Relaxed point defects in HfTi4N4 (I4/m)

Each is one defect in a periodic cell, named by the atoms that it adds and removes. Nearby atoms may have rearranged, and its site needn't be the most stable one. Unless it was free, the lattice is the bulk crystal's, which may come from another functional.

One Ti vacancy (Hf8N32Ti31), relaxed in r2SCAN:
71
Lattice="-6.8338 6.8338 0 -6.8338 -6.8338 0 6.8338 0 8.4413" pbc="T T T"
Hf -6.781 -6.766 0
N -7.601 -4.769 0
Ti -8.022 -2.712 0
N -6.138 -1.996 0
Ti -10.955 -1.332 0
Ti -4.187 -1.239 0
N -8.905 -0.725 0
N -2.074 -0.674 0
Hf -6.846 0.038 0
N -11.527 0.614 0
N -4.766 0.708 0
Ti -9.52 1.21 0
Ti -2.709 1.252 0
N -7.542 2.109 0
Ti -5.574 2.692 0
Ti -8.107 4.161 0
N -6.13 4.77 0
Ti -0.701 2.149 2.048
Ti -4.686 -6.09 2.083
Hf -3.453 -3.433 2.051
N -8.147 -2.732 2.099
N -1.35 -2.718 2.111
Ti -6.084 -2.214 2.079
N -4.12 -1.34 2.097
Ti -8.99 -0.749 2.108
Ti -2.153 -0.738 2.099
Ti -4.679 0.739 2.111
N -9.56 1.329 2.096
N -2.705 1.325 2.106
Ti -7.59 2.159 2.11
N -5.505 2.719 2.101
Hf -3.404 3.405 2.118
Ti -6.094 4.681 2.103
N -4.114 5.491 2.114
N -5.482 -4.126 2.157
Ti -2.687 -5.573 4.216
Ti -1.254 -2.693 4.228
N -6.132 -2.09 4.211
N 0.702 -2.09 4.231
Ti -4.147 -1.268 4.212
N -8.918 -0.707 4.221
N -2.084 -0.707 4.22
Hf -6.836 -0.006 4.223
Hf -0.002 -0.006 4.218
N -4.753 0.693 4.225
N 2.08 0.693 4.216
Ti -2.687 1.261 4.225
N -7.529 2.078 4.229
N -0.695 2.078 4.212
Ti -5.574 2.668 4.187
Ti -1.254 4.141 4.213
Ti -4.147 5.566 4.229
Ti -5.574 -4.166 4.254
N -2.705 -5.509 6.336
Hf -3.404 -3.428 6.323
N -1.313 -2.732 6.342
Ti -6.094 -2.153 6.338
N -4.114 -1.343 6.328
N 2.714 -1.34 6.344
Ti -2.156 -0.749 6.333
Ti 2.155 0.739 6.33
N -2.726 1.329 6.345
Ti -0.756 2.159 6.332
N -5.482 2.707 6.284
N 1.329 2.719 6.341
N -1.35 4.116 6.33
Ti -2.153 6.096 6.342
Ti -0.701 -4.684 6.393
Ti 0.75 -2.214 6.362
Ti -4.686 0.743 6.358
Hf -3.453 3.4 6.39
